Relaxed surfaces of WC2Re3 (P-6m2)

Miller indices refer to the conventional cell with roughly a = 2.8 Å, c = 10.0 Å. A slab's termination, or an adsorbate's site, needn't be the most stable one. Unless it was free, the lattice is the bulk crystal's, which may come from another functional.

A (0001) slab with Re3 beyond the crystal's formula (C2Re6W), relaxed in r2SCAN:
9
Lattice="2.8541 0 0 -1.427 2.4717 0 0 0 29.0337" pbc="T T F"
Re 0 0 7.436
Re 0 1.648 9.486
Re 0 0 11.704
C 0 1.648 13.054
W 0 0 14.517
C 0 1.648 15.979
Re 0 0 17.33
Re 0 1.648 19.548
Re 0 0 21.597

A (0001) slab with Re beyond the crystal's formula (C2Re4W), relaxed in r2SCAN:
7
Lattice="2.8541 0 0 -1.427 2.4717 0 0 0 24.6988" pbc="T T F"
Re 0 1.648 7.482
Re 0 0 9.527
C 0 1.648 10.918
W 0 0 12.349
C 0 1.648 13.781
Re 0 0 15.172
Re 0 1.648 17.217

A (0001) slab with C2Re6 beyond the crystal's formula (C6Re12W2), relaxed in r2SCAN:
20
Lattice="2.8541 0 0 0 4.9434 0 0 0 31.7518" pbc="T T F"
C 1.427 4.02 7.697
Re 0 0.04 8.69
Re 1.427 2.419 8.774
Re 0 1.705 10.912
Re 1.427 4.098 10.855
Re 0 0.012 13.062
Re 1.427 2.488 13.054
C 0 1.659 14.431
C 1.427 4.139 14.414
W 0 0.016 15.876
W 1.427 2.483 15.876
C 0 1.659 17.321
C 1.427 4.139 17.337
Re 0 0.012 18.69
Re 1.427 2.488 18.698
Re 0 1.705 20.84
Re 1.427 4.098 20.897
Re 1.427 2.419 22.978
Re 0 0.04 23.062
C 1.427 4.02 24.055

A (0001) slab with W beyond the crystal's formula (C2Re3W2), relaxed in r2SCAN:
7
Lattice="2.8541 0 0 -1.427 2.4717 0 0 0 24.6988" pbc="T T F"
W 0 0 7.419
C 0 1.648 8.809
Re 0 0 10.183
Re 0 1.648 12.349
Re 0 0 14.515
C 0 1.648 15.89
W 0 0 17.28
